Relaxed structures: amorphous SiO2/HfO2 with an oxide layer of 50% In and 50% Lu

Each slab has the added oxide between SiO2 below and HfO2 above. Learned potentials melted, quenched and relaxed it. DFT then relaxed only its middle, for up to 12 steps.

A slab (Hf24In4Lu4O108Si24), relaxed in r2SCAN:
164
Lattice="10.5 0 0 0 10.5 0 0 0 29" pbc="T T F"
O 8.34 2.939 5.096
O 9.342 5.638 5.335
O 2.795 9.296 5.526
O 4.373 0.968 5.684
O 0.444 3.66 5.694
O 0.24 7.899 5.659
Si 9.357 4.074 5.782
O 2.63 5.498 5.8
O 7.881 7.636 6.056
O 5.598 9.187 6.106
O 5.832 3.13 6.224
Si 9.432 7.019 6.202
Si 4.148 9.952 6.231
O 2.979 3.093 6.3
Si 1.805 4.212 6.425
O 5.072 6.774 6.393
Si 1.552 8.604 6.398
Si 4.413 2.364 6.532
Si 7.42 2.819 6.504
Si 6.339 7.835 6.67
Si 3.541 6.37 6.848
O 8.438 3.956 7.18
O 2.469 7.542 7.263
O 0.802 9.751 7.262
O 7.462 1.465 7.437
O 9.897 6.681 7.743
O 3.784 10.035 7.824
O 1.189 4.68 7.882
O 4.423 2.023 8.12
O 3.766 5.393 8.123
O 6.7 7.83 8.248
Si 0.62 0.262 8.501
O 9.77 1.144 8.488
O 1.883 1.278 8.502
Si 3.447 0.871 8.685
Si 0.252 5.694 8.743
Si 8.202 1.289 8.892
O 1.094 6.921 9.503
O 7.674 10.406 9.52
Si 4.022 5.309 9.73
Si 6.401 7.261 9.718
O 0.469 9.601 9.746
O 9.865 4.958 9.814
O 4.989 6.569 9.946
O 8 2.537 9.97
O 7.581 6.243 10.041
O 3.743 0.466 10.185
O 4.758 3.937 10.241
Si 0.584 8.117 10.492
O 6.358 8.483 10.743
O 2.793 5.426 10.799
Si 8.955 5.902 10.79
Si 7.186 9.824 10.944
O 9.727 7.323 11.114
O 6.058 0.418 11.528
Si 8.041 3.201 11.512
Si 4.434 0.57 11.618
Si 4.909 3.473 11.806
O 8.534 4.741 11.833
O 1.589 8.444 11.752
O 4.143 2.071 12.139
O 6.479 3.203 12.091
O 8.244 9.753 12.114
Si 3.013 5.666 12.42
O 8.827 2.234 12.49
O 3.852 9.829 12.455
O 3.714 7.149 12.587
Si 2.883 8.533 12.734
O 4.249 4.603 12.786
Lu 7.569 0.811 13.3
O 1.727 5.572 13.352
O 2.607 8.764 14.312
O 5.698 0.833 14.454
O 8.215 1.046 15.285
Lu 0.839 5.563 15.33
In 4.61 9.713 15.392
O 9.167 5.702 15.451
O 2.808 4.542 15.822
O 3.042 0.526 15.945
In 4.612 5.503 15.959
Lu 1.528 9.447 15.998
Hf 6.506 1.82 16.108
In 9.679 2.181 16.059
O 7.929 3.468 16.191
O 5.134 3.336 16.334
O 4.786 7.659 16.265
O 0.465 3.695 16.447
O 0.247 0.467 16.54
In 3.091 2.531 16.502
Si 8.166 5.068 16.506
O 0.787 7.439 16.477
O 6.635 5.651 16.779
O 5.873 0.047 16.852
O 8.975 5.133 18.032
O 6.851 1.974 18.231
O 1.684 2.181 18.24
O 4.125 5.649 18.221
O 1.632 9.243 18.205
O 9.579 2.102 18.349
Hf 5.341 7.44 18.345
O 4.29 2.017 18.448
Hf 0.432 7.555 18.446
O 4.242 9.212 18.432
O 9.619 9.212 18.408
O 1.238 5.649 18.452
Hf 0.384 0.436 18.619
Hf 0.385 3.833 18.572
Lu 5.611 3.947 18.626
Hf 5.63 0.282 18.822
O 6.746 8.827 18.84
O 6.562 6.155 19.348
Hf 8.203 2.106 19.871
Hf 8.243 5.469 19.944
Hf 2.878 5.649 19.879
Hf 2.941 9.171 19.932
Hf 8.345 9.213 19.927
Hf 2.977 2.155 19.951
O 1.755 7.472 20.038
O 1.808 0.421 20.11
O 7.123 3.76 20.122
O 1.816 3.865 20.087
O 7.126 0.4 20.213
O 9.36 7.3 20.185
O 9.629 0.401 20.344
O 9.659 3.854 20.317
O 4.293 7.378 20.278
O 4.326 0.355 20.444
O 4.298 3.926 20.364
O 3.189 2.119 22.035
O 8.441 2.119 22.026
O 3.191 5.618 22.037
O 8.442 5.619 22.026
O 3.189 9.121 22.036
O 8.44 9.12 22.026
O 0.468 2.116 22.226
O 5.715 2.115 22.231
O 0.469 5.616 22.224
O 5.716 5.614 22.229
O 0.467 9.115 22.227
O 5.715 9.115 22.231
Hf 4.602 0.365 22.523
Hf 9.854 0.365 22.511
Hf 4.602 3.864 22.522
Hf 9.854 3.866 22.51
Hf 4.604 7.365 22.521
Hf 9.855 7.365 22.51
Hf 1.937 2.115 23.619
Hf 7.191 2.114 23.613
Hf 1.937 5.614 23.618
Hf 7.191 5.614 23.612
Hf 1.937 9.114 23.619
Hf 7.191 9.114 23.613
O 0.791 0.365 24.039
O 3.232 0.368 23.995
O 6.045 0.364 24.044
O 8.484 0.367 23.983
O 0.79 3.866 24.04
O 3.231 3.865 23.994
O 6.044 3.865 24.044
O 8.484 3.867 23.981
O 0.79 7.364 24.041
O 3.232 7.367 23.992
O 6.044 7.364 24.044
O 8.483 7.366 23.98

A slab (Hf24In4Lu4O108Si24), relaxed in r2SCAN:
164
Lattice="10.5 0 0 0 10.5 0 0 0 29" pbc="T T F"
O 6.88 1.986 5.278
O 9.453 3.037 5.267
O 0.9 5.006 5.371
O 8.8 5.603 5.492
O 7.811 8.13 5.513
O 8.746 0.333 5.651
O 3.539 5.602 5.669
O 6.226 5.941 5.771
O 4.389 0.881 5.93
Si 8.409 1.913 5.853
Si 9.922 4.499 5.887
O 1.839 7.519 5.881
O 4.967 3.49 5.976
Si 2.026 5.938 6.135
Si 7.684 6.596 6.114
Si 5.539 1.998 6.2
O 10.185 8.838 6.2
O 2.057 10.131 6.182
Si 4.941 5.082 6.287
Si 8.664 9.329 6.261
Si 1.22 8.806 6.624
Si 3.386 0.126 6.971
O 8.416 2.32 7.425
O 10.035 4.465 7.516
O 5.978 1.661 7.746
O 1.813 5.718 7.735
O 7.998 6.759 7.729
O 3.985 9.291 7.657
O 8.048 9.364 7.781
O 4.933 5.23 7.891
O 3.024 1.074 8.215
O 1.264 8.725 8.246
O 1.68 3.224 8.313
Si 0.859 4.606 8.43
O 5.887 7.891 8.44
Si 7.259 2.281 8.54
Si 7.469 8.053 8.581
Si 4.512 8.521 8.958
Si 2.743 2.359 9.104
O 6.738 3.698 9.127
Si 5.224 4.281 9.161
O 4.145 3.108 9.3
O 3.6 7.32 9.559
O 10.2 10.428 9.56
O 7.834 1.319 9.683
Si 0.869 9.284 9.749
O 0.45 4.997 9.886
O 7.851 8.205 10.155
O 4.915 9.44 10.278
Si 9.209 0.901 10.426
O 2.071 2.064 10.55
O 5.004 5.183 10.466
O 2.127 9.997 10.524
Si 4.016 6.381 10.826
O 0.347 8.113 10.767
O 9.919 2.104 11.17
Si 2.353 0.782 11.543
Si 8.05 8.903 11.591
O 8.634 10.413 11.629
In 1.138 4.58 11.662
O 2.739 6.038 11.738
O 4.963 7.271 11.834
Si 5.057 8.914 11.805
O 3.768 1.176 12.213
Si 0.005 7.485 12.269
O 6.594 9.225 12.354
O 10.354 5.927 12.46
O 8.983 8.089 12.606
O 1.382 0.52 12.884
O 3.9 9.187 12.866
Lu 10.17 1.923 13.227
O 1.333 3.318 13.218
O 7.883 2.303 13.411
O 1.097 8.028 13.38
Lu 3.196 7.303 13.62
O 4.027 5.176 14.016
Lu 7.396 0.208 14.141
In 3.365 0.529 14.133
O 9.497 0.263 14.457
In 2.682 3.779 14.697
O 5.296 0.168 14.768
Si 7.83 3.09 14.807
Lu 0.606 9.526 14.921
O 4.949 7.38 15.048
O 9.488 3.363 15.09
O 6.978 4.427 15.054
O 2.957 9.207 15.386
Hf 5.327 5.506 15.536
O 2.618 1.92 15.663
O 1.194 4.974 15.679
O 7.092 9.038 15.717
O 7.35 1.877 15.802
Hf 5.017 9.164 16.012
Si 10.318 4.29 16.153
O 10.058 8.357 16.26
O 3.746 4.851 16.524
O 9.279 5.23 16.913
O 1.039 10.443 16.922
Hf 8.461 8.845 17.139
O 0.564 3.367 17.389
O 6.125 6.343 17.393
O 5.646 0.074 17.477
Hf 1.851 1.536 17.739
O 6.084 3.568 17.706
Hf 7.113 1.558 17.759
Hf 2.24 4.977 17.799
O 1.379 6.774 17.802
In 1.927 8.832 17.907
O 8.421 0.13 17.969
O 4.087 8.375 18.023
Hf 7.656 5.034 18.144
O 3.124 3.042 18.413
O 8.427 2.992 18.372
O 8.511 7.332 18.456
O 3.005 0.192 18.715
O 3.732 5.454 19.128
Hf 5.134 6.905 19.098
Hf 4.827 3.587 19.23
Hf 10.288 6.774 19.228
Hf 4.833 10.237 19.245
Hf 10.112 3.386 19.336
O 0.836 1.804 19.543
O 5.83 1.618 19.576
O 0.974 4.973 19.604
O 8.969 5.127 19.642
O 6.228 5.174 19.738
O 0.843 8.456 19.691
O 6.019 8.63 19.734
O 4.94 3.364 21.362
O 10.189 3.36 21.354
O 4.94 6.864 21.361
O 10.188 6.863 21.354
O 4.941 10.367 21.361
O 10.19 10.364 21.358
O 2.22 3.366 21.549
O 7.469 3.367 21.555
O 2.219 6.864 21.554
O 7.469 6.868 21.561
O 2.221 10.363 21.552
O 7.471 10.369 21.556
Hf 1.105 1.614 21.835
Hf 6.355 1.617 21.845
Hf 1.107 5.113 21.836
Hf 6.357 5.117 21.846
Hf 1.107 8.614 21.837
Hf 6.358 8.618 21.844
Hf 3.691 3.364 22.945
Hf 8.945 3.364 22.942
Hf 3.693 6.863 22.946
Hf 8.947 6.864 22.945
Hf 3.693 10.364 22.945
Hf 8.944 10.366 22.944
O 4.991 1.614 23.321
O 10.243 1.615 23.314
O 4.991 5.115 23.32
O 10.243 5.112 23.311
O 4.991 8.614 23.317
O 10.243 8.609 23.313
O 2.548 1.617 23.361
O 7.8 1.618 23.369
O 2.548 5.114 23.366
O 7.801 5.115 23.372
O 2.549 8.615 23.367
O 7.801 8.62 23.371

A slab (Hf24In4Lu4O108Si24), relaxed in r2SCAN:
164
Lattice="10.5 0 0 0 10.5 0 0 0 30" pbc="T T F"
O 8.882 0.385 5.466
O 0.942 1.291 5.56
O 3.593 0.827 5.693
O 0.524 9.231 5.689
O 6.196 0.616 5.778
O 0.556 6.672 5.92
Si 10.387 0.167 6.046
O 2.601 3.229 6.201
Si 7.65 1.052 6.312
Si 2.325 1.642 6.302
O 7.774 2.646 6.259
O 9.667 4.363 6.417
O 2.803 8.039 6.425
Si 1.197 8.036 6.541
O 5.389 7.23 6.608
Si 4.857 0.524 6.677
O 7.023 5.058 6.682
Si 8.195 3.984 7.038
O 4.294 5.002 7.013
Si 0.125 5.529 6.987
Si 5.708 5.776 7.27
Si 4.173 8.086 7.286
Si 2.924 4.26 7.417
O 4.696 9.592 7.378
O 1.544 5.079 7.647
O 10.269 0.291 7.656
O 7.701 0.554 7.864
O 2.305 1.253 7.905
O 4.858 1.587 7.935
O 9.619 6.216 8.081
O 0.794 8.129 8.139
O 8.339 3.732 8.635
O 8.791 8.791 8.561
Si 8.999 10.402 8.566
Si 3.509 1.893 8.812
O 3.242 3.494 8.822
O 3.883 7.493 8.779
Si 9.894 7.629 8.817
O 5.988 5.991 8.857
Si 5.043 6.966 9.812
O 9.359 0.284 10.131
Si 8.775 3.698 10.14
O 10.412 3.764 10.194
O 3.76 1.35 10.288
O 10.155 7.527 10.377
O 5.867 8.207 10.495
O 8.019 4.939 10.839
O 4.289 6.189 11.019
O 8.389 2.44 11.105
Lu 0.283 9.322 11.148
O 2.213 9.917 11.114
O 7.069 0.055 11.164
O 2.201 4.601 11.274
Si 0.685 4.148 11.548
Si 3.332 0.433 11.554
Si 6.109 9.343 11.645
Si 8.35 0.915 11.741
Si 3.168 5.646 12.05
O 4.639 10.016 12.1
O 10.285 5.322 12.266
O 9.576 0.029 12.559
O 0.624 2.94 12.655
O 3.013 1.357 12.818
Hf 8.167 4.871 12.766
O 2.275 6.733 12.871
O 6.629 8.848 13.06
O 0.172 8.456 13.201
O 7.865 1.437 13.298
O 3.971 4.889 13.289
O 6.657 3.791 13.544
O 8.467 6.52 13.731
In 3.889 2.892 13.815
Hf 0.251 6.522 13.883
Si 9.948 9.712 13.971
O 5.45 1.488 14.169
Si 6.866 2.295 14.205
Si 0.381 3.433 14.208
O 9.282 3.91 14.238
O 1.278 4.76 14.434
Hf 4.779 9.927 14.419
O 4.796 7.891 14.556
In 3.407 6.458 14.802
Lu 7.069 7.826 14.887
O 8.786 9.136 14.933
O 0.396 10.367 15.076
O 0.492 2.365 15.344
O 1.565 7.212 15.461
O 3.256 10.359 15.458
O 3.259 2.694 15.712
O 7.222 2.624 15.787
O 6.183 9.693 15.823
O 9.908 6.155 15.912
In 8.422 4.604 16.007
Hf 1.826 1.103 16.155
O 6.892 6 16.233
O 4.035 5.701 16.627
Si 0.705 6.722 16.767
Lu 9.633 9.668 16.902
In 3.214 3.961 17.39
O 0.944 0.063 17.63
O 7.892 8.317 17.607
O 1.407 5.573 17.683
O 0.306 7.976 17.674
O 8.048 0.576 17.826
Hf 6.624 2.369 17.819
O 1.865 2.481 17.794
Hf 5.692 6.003 17.777
Hf 6.178 9.581 17.822
O 8.347 3.822 17.879
O 5.356 3.925 18.047
O 5.386 0.898 18.058
O 5.195 7.886 18.109
Hf 8.327 7.757 19.487
Lu 1.298 9.47 19.451
O 7.038 5.951 19.583
O 9.7 6.262 19.594
O 9.623 9.283 19.627
Hf 1.429 2.357 19.709
O 2.686 4.237 19.704
Hf 8.669 4.437 19.711
Hf 1.251 5.771 19.725
Hf 8.551 0.563 19.773
O 7.345 2.427 19.849
O 2.59 0.686 19.879
O 2.274 7.541 19.852
O 6.981 9.454 19.906
O 10.329 1.253 19.966
O 0.076 3.98 20.031
O 4.534 2.43 21.109
O 4.498 5.942 21.088
O 4.468 9.398 21.127
O 7.869 4.26 21.587
O 7.888 7.627 21.562
Hf 3.428 7.697 21.639
Hf 3.504 0.648 21.679
O 7.836 0.661 21.664
O 2.072 2.49 21.719
Hf 3.542 4.174 21.69
O 1.985 5.832 21.707
O 1.987 9.405 21.714
Hf 6.396 2.426 21.97
Hf 6.395 5.929 21.969
Hf 6.396 9.427 21.973
O 5.505 0.677 22.595
O 9.981 2.417 22.626
O 5.507 4.177 22.587
O 9.98 5.923 22.629
O 5.505 7.677 22.596
O 9.979 9.421 22.637
Hf 8.917 0.675 23.342
Hf 8.919 4.175 23.329
Hf 8.918 7.675 23.338
O 2.558 0.673 23.515
O 2.56 4.177 23.514
O 2.562 7.675 23.526
Hf 1.231 2.422 23.562
Hf 1.232 5.924 23.564
Hf 1.232 9.421 23.568
O 7.703 2.425 23.689
O 7.701 5.919 23.685
O 7.701 9.421 23.695
O 0.192 0.675 24.411
O 0.192 4.17 24.402
O 0.191 7.67 24.409

A slab (Hf24In4Lu4O108Si24), relaxed in r2SCAN:
164
Lattice="10.5 0 0 0 10.5 0 0 0 29" pbc="T T F"
O 8.595 2.858 5.199
O 0.786 3.398 5.375
O 10.207 0.818 5.463
O 5.875 2.416 5.52
O 2.65 5.409 5.537
O 3.262 2.797 5.674
O 3.583 8.041 5.747
O 1.741 9.798 5.739
Si 10.053 2.413 5.801
O 4.184 0.282 5.959
Si 7.246 3.088 6.1
Si 2.167 3.931 6.078
Si 4.482 1.883 6.204
O 9.866 8.601 6.157
O 5.073 6.066 6.311
O 7.477 7.368 6.349
Si 3.209 9.513 6.335
Si 0.245 10.005 6.273
O 7.181 4.684 6.383
Si 3.532 6.531 6.351
Si 6.567 6.095 6.886
Si 8.673 8.107 7.181
O 10.048 2.59 7.411
O 7.49 2.323 7.509
O 2.063 4.099 7.713
O 4.572 2.184 7.793
O 2.935 6.519 7.872
O 3.147 9.309 7.937
O 0.291 10.341 7.863
O 8.343 9.506 7.976
Si 8.811 2.454 8.431
O 6.499 6.269 8.507
O 8.938 7.068 8.45
Si 2.335 5.307 8.783
Si 9.527 10.202 8.873
O 8.922 1.134 9.338
O 8.966 3.839 9.273
Si 4.523 1.867 9.351
Si 3.73 9.458 9.425
O 4.624 0.293 9.544
O 0.802 5.397 9.459
Si 7.691 6.768 9.488
O 3.024 2.158 9.88
O 4.837 8.416 9.922
O 5.603 2.759 10.135
Si 10.322 4.248 10.087
O 3.24 5.08 10.106
O 0.604 2.835 10.176
O 7.373 8.155 10.2
O 10.211 9.614 10.232
O 2.389 9.37 10.318
O 7.862 5.751 10.698
Si 1.862 2.25 10.942
Si 6.093 8.775 10.947
Si 1.057 9.72 11.141
O 6.569 10.189 11.479
O 9.879 4.556 11.631
O 1.413 0.846 11.664
Si 5.796 3.15 11.72
Si 3.321 4.759 11.702
O 7.38 3.517 11.96
O 4.863 4.461 12.014
Si 8.295 4.885 11.989
O 2.387 3.357 12.055
O 5.582 7.941 12.259
O 0.899 8.996 12.539
O 5.404 1.944 12.658
O 2.602 5.715 12.776
Lu 7.05 0.741 13.223
O 3.359 9.284 13.264
O 8.209 5.618 13.385
Si 4.794 8.599 13.504
Lu 1.791 0.194 13.926
In 1.514 4.208 14.074
Lu 2.055 7.504 14.056
O 5.813 9.663 14.273
O 8.942 0.726 14.613
O 0.475 5.977 14.552
O 4.586 7.403 14.559
O 1.514 2.229 14.735
O 6.559 1.68 15.106
O 8.889 3.672 15.141
O 8.534 7.658 15.078
O 0.872 9.163 15.079
Hf 9.064 5.674 15.208
In 9.323 9.448 15.589
Lu 6.426 7.691 15.664
O 2.987 0.021 15.79
In 4.986 0.599 15.767
O 2.367 4.562 15.942
Hf 8.302 2.125 16.04
O 2.475 7.492 16.235
O 7.273 5.844 16.434
O 7.316 9.529 16.532
O 4.289 2.431 16.678
In 2.167 2.556 16.758
Hf 1.759 9.299 16.992
O 10.226 5.186 17.175
Hf 1.626 5.934 17.229
O 10.459 10.286 17.223
O 6.907 2.557 17.56
O 9.692 2.385 17.654
O 0.499 7.719 17.73
O 5.204 0.204 17.846
Si 5.389 2.898 17.766
O 5.567 7.682 17.799
O 5.134 4.521 17.958
O 2.144 1.029 18.306
Hf 6.819 5.874 18.332
Hf 6.875 9.504 18.417
O 2.022 3.992 18.474
O 7.958 7.664 18.811
O 2.985 9.148 18.754
Hf 9.966 4.097 18.922
O 2.934 6.29 18.873
O 8.258 0.176 19.023
Hf 10.128 0.776 18.994
O 8.123 4.707 19.091
Hf 3.833 0.477 19.253
O 4.69 2.496 19.305
Hf 4.255 7.728 19.342
Hf 3.698 4.495 19.446
Hf 9.886 7.69 19.359
O 0.182 5.918 19.841
O 5.331 5.984 19.917
O 0.217 9.447 19.884
O 5.357 9.432 19.934
O 0.198 2.477 19.95
O 4.188 0.708 21.514
O 9.439 0.714 21.508
O 4.185 4.211 21.512
O 9.433 4.213 21.509
O 4.187 7.711 21.515
O 9.436 7.705 21.512
O 1.464 0.706 21.71
O 6.716 0.708 21.701
O 1.462 4.208 21.715
O 6.712 4.208 21.702
O 1.464 7.702 21.713
O 6.714 7.708 21.703
Hf 0.349 2.457 21.996
Hf 5.598 2.457 21.993
Hf 0.348 5.955 22.002
Hf 5.598 5.958 21.992
Hf 0.351 9.455 21.995
Hf 5.597 9.458 21.996
Hf 2.935 0.705 23.1
Hf 8.185 0.708 23.091
Hf 2.936 4.205 23.101
Hf 8.182 4.207 23.093
Hf 2.935 7.704 23.102
Hf 8.183 7.706 23.094
O 1.787 2.456 23.526
O 4.228 2.457 23.466
O 7.035 2.458 23.519
O 9.476 2.46 23.465
O 1.789 5.955 23.532
O 4.231 5.958 23.468
O 7.036 5.958 23.517
O 9.477 5.957 23.473
O 1.787 9.454 23.525
O 4.229 9.46 23.471
O 7.037 9.458 23.52
O 9.477 9.46 23.462

A slab (Hf24In4Lu4O108Si24), relaxed in r2SCAN:
164
Lattice="10.5 0 0 0 10.5 0 0 0 29" pbc="T T F"
O 2.804 2.815 5.236
O 8.186 3.61 5.217
O 4.209 0.537 5.446
O 5.684 2.677 5.383
O 9.304 6.249 5.473
O 7.726 0.898 5.601
O 0.268 4.088 5.557
O 0.856 7.983 5.658
Si 4.201 2.12 5.808
Si 7.235 2.443 5.891
Si 9.264 4.665 5.89
O 8.827 8.846 5.9
O 6.186 9.282 5.879
O 3.549 8.567 5.966
Si 1.425 3.113 6.127
Si 9.853 7.605 6.21
Si 4.667 9.713 6.267
Si 7.643 9.903 6.292
O 0.707 1.694 6.521
Si 2.077 8.446 6.642
O 1.689 9.894 7.246
O 4.124 2.274 7.414
O 8.797 4.752 7.445
O 7.365 2.613 7.514
O 1.978 3.761 7.512
Si 0.971 0.713 7.804
O 10.065 7.369 7.836
O 2.145 7.383 7.874
O 4.688 10.034 7.856
O 7.71 10.076 7.903
Si 2.926 2.761 8.381
Si 7.881 3.848 8.431
O 10.11 0.345 8.567
O 1.993 1.491 8.811
Si 0.854 7.152 8.839
Si 8.665 10.413 9.145
O 6.637 4.478 9.303
O 3.492 3.686 9.538
Si 4.787 9.717 9.466
O 8.924 3.418 9.623
O 7.896 1.14 9.836
O 0.988 5.905 9.836
O 0.897 8.489 9.794
O 3.575 8.701 9.796
O 6.112 9.092 10.153
O 8.65 9.328 10.346
O 4.455 0.569 10.354
Si 8.458 2.326 10.743
Si 2.225 8.74 10.679
Si 6.488 4.35 10.938
Si 3.485 3.809 11.133
Si 7.3 9.274 11.304
Si 1.458 6.075 11.406
O 2.151 10.207 11.375
Si 3.378 0.751 11.547
O 7.085 2.911 11.458
O 4.972 4.324 11.503
O 3.087 2.332 11.641
O 7.36 5.494 11.635
O 2.407 4.821 11.745
O 2.293 7.452 11.666
O 9.593 1.929 11.779
O 7.563 7.979 12.246
O 0.146 6.124 12.312
O 6.989 10.499 12.3
Si 7.418 6.519 12.889
O 3.917 0.478 13.098
Lu 6.26 1.487 13.563
O 1.494 1.662 13.735
Hf 10.042 2.219 13.685
O 6.071 6.398 13.743
Si 10.263 5.697 13.835
O 10.46 4.095 13.861
O 8.646 6.101 13.932
O 7.965 2.557 14.13
Si 2.983 1.364 14.223
O 4.068 2.572 14.451
O 0.625 6.558 14.899
O 3.71 7.948 15.118
O 6.245 0.43 15.439
O 9.682 1.241 15.505
O 3.455 5.476 15.46
Hf 5.19 6.459 15.478
O 2.852 0.561 15.625
O 8.874 8.158 15.756
In 4.489 9.745 15.794
Hf 2.106 7.191 16.12
Lu 8.361 3.029 16.194
In 3.377 3.563 16.16
O 9.523 4.717 16.243
O 6.041 8.156 16.234
Lu 8.242 10.002 16.205
O 6.694 5.2 16.338
Hf 8.494 6.431 16.493
O 1.549 3.116 16.879
Lu 0.792 1.06 17.189
O 2.239 8.799 17.329
O 1.997 5.926 17.623
O 7.091 2.575 17.838
O 4.478 2.851 17.811
O 4.651 6.418 17.84
O 9.699 10.237 17.767
O 4.614 9.907 17.916
O 9.793 2.728 17.967
Hf 0.478 4.513 18.027
O 9.902 6.321 17.999
O 7.143 9.782 18.216
In 5.824 4.532 18.305
O 7.447 6.997 18.308
Hf 5.805 8.123 18.268
Hf 5.878 1.043 18.506
O 2.082 0.805 18.931
Hf 2.925 9.457 19.223
O 1.984 4.355 19.476
O 7.499 4.596 19.487
Hf 3.108 6.132 19.462
Hf 8.806 10.036 19.543
In 3.093 2.61 19.579
Hf 8.535 2.775 19.58
Hf 8.775 6.27 19.648
O 2.069 7.803 19.794
O 7.343 1.112 19.87
O 4.653 8.146 19.92
O 4.627 1.15 20.005
O 9.928 4.541 19.957
O 4.573 4.687 20.007
O 9.866 1.149 20.095
O 9.451 8.164 20.053
O 3.383 2.835 21.681
O 8.634 2.843 21.684
O 3.388 6.34 21.68
O 8.636 6.339 21.685
O 3.386 9.846 21.684
O 8.638 9.839 21.684
O 0.662 2.84 21.88
O 5.912 2.838 21.878
O 0.664 6.338 21.874
O 5.914 6.341 21.881
O 0.664 9.839 21.882
O 5.916 9.84 21.875
Hf 4.797 1.088 22.168
Hf 10.05 1.089 22.168
Hf 4.801 4.589 22.164
Hf 10.048 4.589 22.168
Hf 4.802 8.091 22.166
Hf 10.05 8.088 22.168
Hf 2.135 2.838 23.267
Hf 7.383 2.838 23.268
Hf 2.136 6.337 23.263
Hf 7.386 6.338 23.271
Hf 2.136 9.839 23.269
Hf 7.385 9.839 23.268
O 3.429 1.091 23.643
O 8.677 1.091 23.639
O 3.43 4.588 23.634
O 8.679 4.591 23.643
O 3.43 8.091 23.635
O 8.68 8.089 23.641
O 0.987 1.09 23.695
O 6.236 1.088 23.694
O 0.989 4.592 23.693
O 6.238 4.589 23.692
O 0.989 8.086 23.694
O 6.239 8.093 23.696

A slab (Hf24In4Lu4O108Si24), relaxed in r2SCAN:
164
Lattice="10.5 0 0 0 10.5 0 0 0 29" pbc="T T F"
O 7.322 1.73 5.303
O 6.641 9.567 5.382
O 9.236 10.458 5.411
O 0.609 8.67 5.527
O 7.77 4.581 5.62
O 7.495 7.1 5.568
O 1.306 0.767 5.771
O 10.034 6.24 5.834
Si 7.697 0.242 5.855
O 2.22 6.694 6.028
O 4.83 7.526 5.97
Si 6.352 8.117 6.114
Si 0.179 10.134 6.066
O 3.028 2.708 6.241
Si 7.357 3.101 6.209
Si 8.454 5.959 6.21
O 4.219 4.967 6.33
Si 0.727 7.261 6.328
Si 3.73 6.478 6.595
O 5.844 3.1 6.826
Si 1.938 1.7 6.943
Si 4.263 3.494 6.997
O 8.655 2.882 7.138
O 7.672 0.173 7.489
O 0.671 2.4 7.744
O 6.643 8.289 7.697
O 0.143 10.117 7.696
O 8.443 6.073 7.844
O 0.541 7.594 7.929
O 2.887 0.908 8.029
O 3.634 6.554 8.192
Si 9.725 2.888 8.325
Si 7.491 9.409 8.498
O 3.903 3.24 8.59
Si 0.024 8.908 8.777
O 10.012 4.357 8.96
O 8.916 8.784 8.951
Si 3.669 1.734 9.179
Si 8.963 5.557 9.246
O 5.059 0.98 9.526
O 9.17 1.978 9.541
O 5.33 5.114 9.461
Si 4.216 6.331 9.667
O 6.791 9.58 9.941
O 0.766 9.152 10.205
O 7.383 3.676 10.325
O 2.858 5.819 10.44
O 4.977 7.511 10.394
O 2.769 1.938 10.487
O 8.52 6.384 10.459
Si 5.958 0.289 10.687
Si 5.923 4.324 10.735
Si 8.261 2.363 10.842
O 7.147 1.263 11.177
O 4.839 3.254 11.335
Lu 6.756 7.556 11.487
Si 3.327 2.756 11.779
O 6.194 5.474 11.814
Si 2.141 5.595 11.865
Si 0.718 9.435 11.882
O 5.233 10.088 11.895
O 0.568 5.972 12.011
O 0.146 0.434 12.1
O 9.19 2.59 12.127
O 2.28 3.974 12.132
O 10.058 8.368 12.371
O 2.074 9.216 12.785
O 3.153 1.731 12.998
O 2.999 6.397 12.966
Si 10.141 6.885 13.04
Si 9.993 1.532 13.138
O 8.591 6.384 13.257
O 5.954 7.684 13.443
In 4.085 0.009 13.533
In 4.972 5.698 13.473
O 8.88 0.75 14.035
O 4.251 3.867 13.975
O 0.509 2.288 14.093
O 6.775 4.522 14.284
O 5.758 1.197 14.449
In 2.267 3.198 14.523
O 0.431 6.992 14.465
In 2.512 7.771 14.514
Si 8.004 5.543 14.62
O 4.075 9.21 15.107
O 9.352 4.919 15.2
Hf 7.426 0.659 15.32
Hf 5.554 3.107 15.306
O 4.399 6.402 15.328
Hf 5.855 7.86 15.463
O 1.938 4.875 15.738
O 7.34 6.567 15.675
O 3.624 2.23 15.808
O 7.445 9.183 15.855
O 7.448 2.532 16.004
Hf 0.259 5.801 16.283
O 2.263 7.634 16.563
O 5.11 3.869 17.246
Lu 3.454 5.738 17.201
O 10.045 0.259 17.436
O 9.875 7.516 17.353
O 5.006 7.651 17.42
O 4.93 0.472 17.509
O 7.599 0.505 17.523
O 10.161 4.079 17.453
Hf 8.688 9.217 17.602
Lu 3.435 9.268 17.649
Lu 8.877 2.317 17.683
Hf 3.635 2.157 17.789
O 2.285 0.735 18.003
O 1.502 5.93 18.228
O 2.514 3.635 18.439
O 7.098 5.733 18.884
O 7.214 8.958 18.924
Hf 6.146 0.441 19.033
Hf 0.708 0.25 19.079
O 7.286 2.503 19.075
Hf 0.722 4.145 19.105
Hf 6.046 4.093 19.108
Hf 5.965 7.345 19.149
Hf 0.493 7.448 19.085
O 1.823 8.963 19.069
O 4.758 2.177 19.547
O 10.306 2.189 19.459
O 4.568 5.727 19.496
O 9.796 9.201 19.52
O 4.725 9.262 19.565
O 10.008 5.733 19.7
O 0.61 0.463 21.227
O 5.859 0.463 21.216
O 0.608 3.961 21.224
O 5.857 3.966 21.217
O 0.61 7.467 21.222
O 5.858 7.463 21.215
O 3.331 0.467 21.409
O 8.584 0.464 21.417
O 3.327 3.964 21.408
O 8.582 3.965 21.416
O 3.332 7.465 21.416
O 8.58 7.467 21.411
Hf 4.447 2.216 21.696
Hf 9.699 2.215 21.708
Hf 4.445 5.714 21.698
Hf 9.695 5.717 21.702
Hf 4.448 9.216 21.696
Hf 9.7 9.214 21.707
Hf 1.866 0.464 22.808
Hf 7.111 0.463 22.803
Hf 1.861 3.963 22.806
Hf 7.108 3.964 22.803
Hf 1.861 7.464 22.807
Hf 7.108 7.464 22.801
O 0.567 2.216 23.184
O 3.011 2.215 23.225
O 5.815 2.217 23.17
O 8.256 2.214 23.229
O 0.563 5.718 23.175
O 3.006 5.71 23.227
O 5.811 5.715 23.173
O 8.254 5.717 23.226
O 0.569 9.213 23.182
O 3.012 9.217 23.226
O 5.816 9.215 23.171
O 8.257 9.212 23.23
